Relaxed structures from a DFT study of Si(CH3)3(N(C(CH3)(NCH(CH3)2))(CH(CH3)2)) adsorbed on Cu(111)

They can include metastable forms and reference structures, such as a clean host or a free molecule. Learned potentials proposed many of the starting structures, and made any amorphous part.

A slab (C11Cu100H26N2Si), relaxed in rev-vdW-DF2 with the first 50 atoms held:
140
Lattice="12.7551 0 0 -6.3776 11.0463 0 0 0 27.5" pbc="T T F"
Cu 1.275 0.736 6
Cu 3.826 0.736 6
Cu 6.378 0.736 6
Cu 8.929 0.736 6
Cu 11.48 0.736 6
Cu 0 2.946 6
Cu 2.551 2.946 6
Cu 5.102 2.946 6
Cu 7.653 2.946 6
Cu 10.204 2.946 6
Cu -1.276 5.155 6
Cu 1.275 5.155 6
Cu 3.826 5.155 6
Cu 6.378 5.155 6
Cu 8.929 5.155 6
Cu -2.551 7.364 6
Cu 0 7.364 6
Cu 2.551 7.364 6
Cu 5.102 7.364 6
Cu 7.653 7.364 6
Cu -3.827 9.573 6
Cu -1.276 9.573 6
Cu 1.275 9.573 6
Cu 3.826 9.573 6
Cu 6.378 9.573 6
Cu 0 0 8.083
Cu 2.551 0 8.083
Cu 5.102 0 8.083
Cu 7.653 0 8.083
Cu 10.204 0 8.083
Cu -1.276 2.209 8.083
Cu 1.276 2.209 8.083
Cu 3.826 2.209 8.083
Cu 6.378 2.209 8.083
Cu 8.929 2.209 8.083
Cu -2.551 4.418 8.083
Cu 0 4.418 8.083
Cu 2.551 4.418 8.083
Cu 5.102 4.418 8.083
Cu 7.653 4.418 8.083
Cu -3.827 6.628 8.083
Cu -1.276 6.628 8.083
Cu 1.275 6.628 8.083
Cu 3.826 6.628 8.083
Cu 6.378 6.628 8.083
Cu -5.102 8.837 8.083
Cu -2.551 8.837 8.083
Cu 0 8.837 8.083
Cu 2.551 8.837 8.083
Cu 5.102 8.837 8.083
Cu 2.547 1.474 10.149
Cu 7.653 1.474 10.149
Cu 1.273 3.681 10.149
Cu 8.929 3.684 10.15
Cu -2.555 10.31 10.146
Cu -0.002 1.474 10.152
Cu 5.101 1.474 10.151
Cu 10.204 1.474 10.151
Cu -1.275 3.684 10.15
Cu 3.824 3.681 10.151
Cu 6.375 3.684 10.151
Cu -2.552 5.89 10.151
Cu -0.003 5.894 10.156
Cu 2.549 5.893 10.151
Cu 5.102 5.893 10.151
Cu 7.653 5.893 10.152
Cu -3.829 8.101 10.15
Cu -1.277 8.098 10.152
Cu 1.272 8.101 10.161
Cu 3.827 8.103 10.152
Cu 6.378 8.103 10.152
Cu -5.106 10.312 10.151
Cu 0 10.309 10.15
Cu 2.551 10.309 10.152
Cu 5.101 10.311 10.152
Cu 1.271 0.739 12.219
Cu 3.818 0.738 12.205
Cu 6.374 0.738 12.21
Cu 8.927 0.738 12.209
Cu 11.477 0.74 12.217
Cu -0.005 2.947 12.219
Cu 2.544 2.946 12.214
Cu 5.098 2.946 12.214
Cu 7.651 2.949 12.204
Cu 10.203 2.949 12.211
Cu -1.282 5.155 12.22
Cu 1.27 5.151 12.206
Cu 3.827 5.153 12.206
Cu 6.376 5.158 12.216
Cu 8.925 5.157 12.218
Cu -2.561 7.363 12.211
Cu -0.009 7.364 12.229
Cu 2.555 7.368 12.207
Cu 5.104 7.366 12.214
Cu 7.65 7.367 12.218
Cu -3.835 9.576 12.21
Cu -1.283 9.578 12.196
Cu 1.275 9.582 12.221
Cu 3.825 9.579 12.219
Cu 6.373 9.577 12.218
H 0.158 7.578 14.542
H 8.18 1.95 14.714
H 2.654 7.404 14.664
H -1.395 8.93 14.706
H 4.744 2.151 14.797
H 1.864 5.835 15.028
H -1.788 10.624 15.065
H 6.093 3.213 15.262
C 2.008 6.868 15.384
H 9.758 1.827 15.522
C 0.674 7.596 15.548
C -1.36 9.706 15.489
H 2.304 10.691 15.483
C 8.671 1.77 15.686
C 5.236 2.645 15.654
N 0.955 8.957 15.946
C 0.072 9.899 15.933
H 4.516 3.367 16.076
C 8.319 0.382 16.22
H -0.343 5.795 16.222
N 6.845 0.152 16.266
H 2.545 6.845 16.346
H -2.012 9.362 16.304
H 8.399 2.591 16.365
C -0.215 6.84 16.542
H -1.213 7.289 16.636
H 3.41 0.376 16.957
Si 5.742 1.384 16.952
H 10.118 0.09 17.387
C 9.028 0.066 17.539
H 0.259 6.843 17.537
C 4.188 0.622 17.692
H 2.374 10.105 17.877
H 7.474 2.802 18.19
H 8.781 0.793 18.324
H -1.972 10.768 18.287
H 3.764 1.372 18.379
C 6.54 2.272 18.409
H 5.813 3.02 18.764
H 6.727 1.576 19.24

A slab (C11Cu100H26N2Si), relaxed in rev-vdW-DF2 with the first 50 atoms held:
140
Lattice="12.7551 0 0 -6.3776 11.0463 0 0 0 27.5" pbc="T T F"
Cu 1.275 0.736 6
Cu 3.826 0.736 6
Cu 6.378 0.736 6
Cu 8.929 0.736 6
Cu 11.48 0.736 6
Cu 0 2.946 6
Cu 2.551 2.946 6
Cu 5.102 2.946 6
Cu 7.653 2.946 6
Cu 10.204 2.946 6
Cu -1.276 5.155 6
Cu 1.275 5.155 6
Cu 3.826 5.155 6
Cu 6.378 5.155 6
Cu 8.929 5.155 6
Cu -2.551 7.364 6
Cu 0 7.364 6
Cu 2.551 7.364 6
Cu 5.102 7.364 6
Cu 7.653 7.364 6
Cu -3.827 9.573 6
Cu -1.276 9.573 6
Cu 1.275 9.573 6
Cu 3.826 9.573 6
Cu 6.378 9.573 6
Cu 0 0 8.083
Cu 2.551 0 8.083
Cu 5.102 0 8.083
Cu 7.653 0 8.083
Cu 10.204 0 8.083
Cu -1.276 2.209 8.083
Cu 1.276 2.209 8.083
Cu 3.826 2.209 8.083
Cu 6.378 2.209 8.083
Cu 8.929 2.209 8.083
Cu -2.551 4.418 8.083
Cu 0 4.418 8.083
Cu 2.551 4.418 8.083
Cu 5.102 4.418 8.083
Cu 7.653 4.418 8.083
Cu -3.827 6.628 8.083
Cu -1.276 6.628 8.083
Cu 1.275 6.628 8.083
Cu 3.826 6.628 8.083
Cu 6.378 6.628 8.083
Cu -5.102 8.837 8.083
Cu -2.551 8.837 8.083
Cu 0 8.837 8.083
Cu 2.551 8.837 8.083
Cu 5.102 8.837 8.083
Cu -1.279 3.684 10.15
Cu -2.554 5.891 10.15
Cu -0.002 5.894 10.15
Cu 5.102 5.892 10.15
Cu 7.651 5.89 10.149
Cu -3.828 8.099 10.148
Cu 6.375 8.099 10.148
Cu -5.104 10.31 10.145
Cu -2.55 10.31 10.146
Cu -0.006 1.473 10.154
Cu 2.551 1.476 10.153
Cu 5.103 1.474 10.152
Cu 7.652 1.474 10.154
Cu 10.202 1.473 10.156
Cu 1.276 3.683 10.155
Cu 3.825 3.683 10.156
Cu 6.378 3.684 10.15
Cu 8.925 3.683 10.151
Cu 2.55 5.894 10.151
Cu -1.276 8.101 10.152
Cu 1.275 8.102 10.153
Cu 3.825 8.102 10.152
Cu 0.001 10.312 10.153
Cu 2.549 10.311 10.153
Cu 5.098 10.312 10.152
Cu 1.27 0.737 12.201
Cu 3.828 0.733 12.209
Cu 6.375 0.738 12.222
Cu 8.923 0.738 12.221
Cu 11.473 0.735 12.229
Cu 2.547 2.949 12.221
Cu 5.106 2.948 12.208
Cu 7.649 2.948 12.22
Cu 10.194 2.949 12.21
Cu -0.008 2.952 12.205
Cu -1.281 5.162 12.211
Cu 1.27 5.165 12.21
Cu 3.825 5.163 12.21
Cu 6.374 5.158 12.217
Cu 8.923 5.157 12.217
Cu -2.556 7.364 12.211
Cu -0.004 7.368 12.217
Cu 2.548 7.369 12.219
Cu 5.098 7.366 12.216
Cu 7.649 7.363 12.209
Cu -3.828 9.575 12.197
Cu -1.276 9.575 12.213
Cu 1.272 9.576 12.22
Cu 3.82 9.574 12.218
Cu 6.372 9.572 12.2
H 2.432 2.36 14.451
H -5.122 9.39 14.652
H 11.796 0.763 14.786
H -0.36 3.175 14.819
H -2.376 9.335 14.842
H 3.624 3.544 15.076
H 10.678 2.936 15.238
H 6.007 9.897 15.164
C 2.76 2.917 15.352
C 7.037 9.747 15.508
H 5.433 1.034 15.639
C -1.044 2.755 15.576
H -3.548 8.193 15.55
H 1.926 3.562 15.658
C 11.97 1.262 15.775
C -2.697 8.85 15.778
H -1.871 8.208 16.125
C -5.137 11.025 16.062
N 0.59 1.087 16.21
H 7.027 8.94 16.255
N 2.594 0.032 16.373
H 9.943 0.848 16.459
H -0.878 3.3 16.519
C 5.12 1.523 16.577
H 5.546 2.54 16.569
Si 3.24 1.679 16.687
C 10.979 0.679 16.789
C -3.01 9.905 16.847
H 4.749 10.645 16.927
H -2.035 10.326 17.13
H 5.587 0.987 17.417
H 11.119 1.168 17.766
H -4.558 8.787 17.941
C -3.596 9.287 18.123
C 2.798 2.297 18.403
H 1.709 2.387 18.515
H -2.905 8.533 18.527
H 3.25 3.286 18.583
H -3.754 10.058 18.89
H 3.175 1.616 19.182

A slab (C11Cu100H26N2Si), relaxed in rev-vdW-DF2 with the first 50 atoms held:
140
Lattice="12.7551 0 0 -6.3776 11.0463 0 0 0 27.5" pbc="T T F"
Cu 1.275 0.736 6
Cu 3.826 0.736 6
Cu 6.378 0.736 6
Cu 8.929 0.736 6
Cu 11.48 0.736 6
Cu 0 2.946 6
Cu 2.551 2.946 6
Cu 5.102 2.946 6
Cu 7.653 2.946 6
Cu 10.204 2.946 6
Cu -1.276 5.155 6
Cu 1.275 5.155 6
Cu 3.826 5.155 6
Cu 6.378 5.155 6
Cu 8.929 5.155 6
Cu -2.551 7.364 6
Cu 0 7.364 6
Cu 2.551 7.364 6
Cu 5.102 7.364 6
Cu 7.653 7.364 6
Cu -3.827 9.573 6
Cu -1.276 9.573 6
Cu 1.275 9.573 6
Cu 3.826 9.573 6
Cu 6.378 9.573 6
Cu 0 0 8.083
Cu 2.551 0 8.083
Cu 5.102 0 8.083
Cu 7.653 0 8.083
Cu 10.204 0 8.083
Cu -1.276 2.209 8.083
Cu 1.276 2.209 8.083
Cu 3.826 2.209 8.083
Cu 6.378 2.209 8.083
Cu 8.929 2.209 8.083
Cu -2.551 4.418 8.083
Cu 0 4.418 8.083
Cu 2.551 4.418 8.083
Cu 5.102 4.418 8.083
Cu 7.653 4.418 8.083
Cu -3.827 6.628 8.083
Cu -1.276 6.628 8.083
Cu 1.275 6.628 8.083
Cu 3.826 6.628 8.083
Cu 6.378 6.628 8.083
Cu -5.102 8.837 8.083
Cu -2.551 8.837 8.083
Cu 0 8.837 8.083
Cu 2.551 8.837 8.083
Cu 5.102 8.837 8.083
Cu -0.005 5.894 10.148
Cu 2.548 5.894 10.144
Cu 5.102 5.894 10.149
Cu -1.28 8.101 10.148
Cu 1.273 8.105 10.146
Cu 3.826 8.104 10.149
Cu -0.003 1.474 10.153
Cu 2.548 1.474 10.153
Cu 5.1 1.478 10.159
Cu 7.653 1.476 10.151
Cu 10.202 1.474 10.152
Cu -1.279 3.683 10.153
Cu 1.272 3.682 10.151
Cu 3.826 3.681 10.155
Cu 6.375 3.683 10.156
Cu 8.926 3.685 10.152
Cu -2.555 5.893 10.152
Cu 7.652 5.894 10.15
Cu -3.83 8.102 10.15
Cu 6.377 8.103 10.15
Cu -5.105 10.31 10.152
Cu -2.554 10.311 10.15
Cu -0.002 10.312 10.15
Cu 2.55 10.312 10.153
Cu 5.1 10.311 10.152
Cu 1.269 0.736 12.214
Cu 3.817 0.735 12.207
Cu 6.38 0.739 12.206
Cu 8.925 0.74 12.22
Cu 11.472 0.738 12.214
Cu -0.007 2.949 12.216
Cu 2.541 2.949 12.215
Cu 10.197 2.948 12.215
Cu 5.1 2.959 12.233
Cu 7.651 2.95 12.219
Cu -1.282 5.16 12.212
Cu 1.269 5.159 12.203
Cu 3.821 5.166 12.195
Cu 6.376 5.165 12.214
Cu 8.922 5.159 12.216
Cu -2.558 7.37 12.213
Cu -0.004 7.37 12.206
Cu 2.544 7.373 12.202
Cu 5.099 7.373 12.211
Cu 7.648 7.369 12.217
Cu -3.834 9.573 12.216
Cu -1.279 9.573 12.208
Cu 1.271 9.578 12.216
Cu 3.822 9.577 12.218
Cu 6.372 9.577 12.218
H 4.846 3.054 14.525
H 3.992 0.707 14.7
H -0.959 5.387 14.654
H 2.886 5.917 14.763
H -0.112 2.633 14.896
H 4.418 5.037 14.909
H 1.337 7.418 14.902
H 5.75 0.802 15.029
C 4.754 1.093 15.401
H 1.278 1.612 15.366
C 3.505 5.32 15.447
C 4.631 2.61 15.543
C 0.372 2.107 15.737
C -1.141 5.55 15.733
H -1.741 6.469 15.825
C 2.769 4.095 15.935
N 3.279 2.908 15.958
C 1.223 7.386 15.997
H -0.33 1.34 16.101
H -1.753 4.711 16.095
H 6.701 2.835 16.184
H 3.799 5.97 16.286
H 0.485 8.163 16.262
H 4.581 0.606 16.375
N 1.468 4.283 16.379
C 5.694 3.13 16.519
H 2.18 7.669 16.456
H 5.672 4.224 16.614
Si 0.503 5.768 16.622
C 0.7 3.092 16.862
H -0.268 3.503 17.195
H 5.52 2.697 17.517
H 2.205 1.845 17.833
C 1.308 2.415 18.095
H 0.563 1.733 18.535
C 0.219 5.969 18.471
H -0.431 6.838 18.657
H 1.577 3.163 18.856
H -0.258 5.092 18.931
H 1.172 6.146 18.994

A slab (C11Cu100H26N2Si), relaxed in rev-vdW-DF2 with the first 50 atoms held:
140
Lattice="12.7551 0 0 -6.3776 11.0463 0 0 0 27.5" pbc="T T F"
Cu 1.275 0.736 6
Cu 3.826 0.736 6
Cu 6.378 0.736 6
Cu 8.929 0.736 6
Cu 11.48 0.736 6
Cu 0 2.946 6
Cu 2.551 2.946 6
Cu 5.102 2.946 6
Cu 7.653 2.946 6
Cu 10.204 2.946 6
Cu -1.276 5.155 6
Cu 1.275 5.155 6
Cu 3.826 5.155 6
Cu 6.378 5.155 6
Cu 8.929 5.155 6
Cu -2.551 7.364 6
Cu 0 7.364 6
Cu 2.551 7.364 6
Cu 5.102 7.364 6
Cu 7.653 7.364 6
Cu -3.827 9.573 6
Cu -1.276 9.573 6
Cu 1.275 9.573 6
Cu 3.826 9.573 6
Cu 6.378 9.573 6
Cu 0 0 8.083
Cu 2.551 0 8.083
Cu 5.102 0 8.083
Cu 7.653 0 8.083
Cu 10.204 0 8.083
Cu -1.276 2.209 8.083
Cu 1.276 2.209 8.083
Cu 3.826 2.209 8.083
Cu 6.378 2.209 8.083
Cu 8.929 2.209 8.083
Cu -2.551 4.418 8.083
Cu 0 4.418 8.083
Cu 2.551 4.418 8.083
Cu 5.102 4.418 8.083
Cu 7.653 4.418 8.083
Cu -3.827 6.628 8.083
Cu -1.276 6.628 8.083
Cu 1.275 6.628 8.083
Cu 3.826 6.628 8.083
Cu 6.378 6.628 8.083
Cu -5.102 8.837 8.083
Cu -2.551 8.837 8.083
Cu 0 8.837 8.083
Cu 2.551 8.837 8.083
Cu 5.102 8.837 8.083
Cu 0 1.475 10.149
Cu 2.553 1.475 10.15
Cu -0.003 10.311 10.149
Cu 2.55 10.309 10.148
Cu 5.102 10.31 10.15
Cu 5.101 1.476 10.15
Cu 7.65 1.475 10.15
Cu 10.201 1.478 10.15
Cu -1.277 3.683 10.155
Cu 1.276 3.684 10.151
Cu 3.828 3.684 10.151
Cu 6.376 3.684 10.152
Cu 8.928 3.683 10.155
Cu -2.553 5.892 10.153
Cu -0.002 5.891 10.152
Cu 2.551 5.891 10.151
Cu 5.102 5.891 10.153
Cu 7.652 5.889 10.152
Cu -3.827 8.099 10.152
Cu -1.277 8.101 10.152
Cu 1.274 8.098 10.15
Cu 3.826 8.099 10.151
Cu 6.377 8.1 10.154
Cu -5.102 10.309 10.151
Cu -2.55 10.312 10.151
Cu 1.278 0.744 12.2
Cu 3.826 0.74 12.216
Cu 6.371 0.739 12.212
Cu 8.922 0.737 12.203
Cu 11.473 0.74 12.201
Cu 0 2.949 12.21
Cu 5.101 2.949 12.217
Cu 7.649 2.949 12.216
Cu 10.201 2.949 12.227
Cu 2.553 2.951 12.213
Cu -1.279 5.158 12.217
Cu 1.273 5.16 12.214
Cu 3.824 5.158 12.218
Cu 6.375 5.157 12.22
Cu 8.926 5.156 12.222
Cu -2.553 7.364 12.22
Cu -0.005 7.365 12.216
Cu 2.549 7.365 12.212
Cu 5.1 7.363 12.219
Cu 7.652 7.362 12.214
Cu -3.821 9.572 12.207
Cu -1.277 9.575 12.218
Cu 1.268 9.574 12.202
Cu 3.824 9.572 12.21
Cu 6.374 9.574 12.208
H 6.476 10.368 14.461
H 2.366 10.995 14.625
H 0.42 2.241 14.809
H 2.678 8.219 14.809
H 10.708 2.48 14.905
H -4.921 9.386 15.092
H 8.94 1.596 15.273
H -0.046 3.889 15.313
C -5.686 10.132 15.367
C 8.969 0.532 15.535
H 1.384 9.217 15.521
C -0.056 2.829 15.612
H 5.624 7.202 15.596
H 1.188 0.015 15.675
C 2.148 8.461 15.745
C 11.27 2.345 15.862
C 10.318 0.139 16.085
H 1.623 7.552 16.078
H 8.156 0.339 16.248
N 11.314 0.946 16.254
N 4.195 9.847 16.368
H 0.553 2.71 16.522
H 7.121 7.303 16.541
C 6.051 7.569 16.545
H -2.157 4.261 16.657
Si 5.918 9.449 16.688
C 3.148 8.901 16.823
C 10.598 3.198 16.944
H 9.558 2.885 17.116
H 3.706 7.991 17.084
H 5.585 7.011 17.371
H -1.61 3.091 17.893
H 1.823 10.248 17.954
C 2.453 9.361 18.111
C 6.452 9.948 18.417
H 1.804 8.56 18.496
H -5.254 9.657 18.592
H 6.364 11.034 18.552
H 3.195 9.606 18.885
H 5.839 9.449 19.184
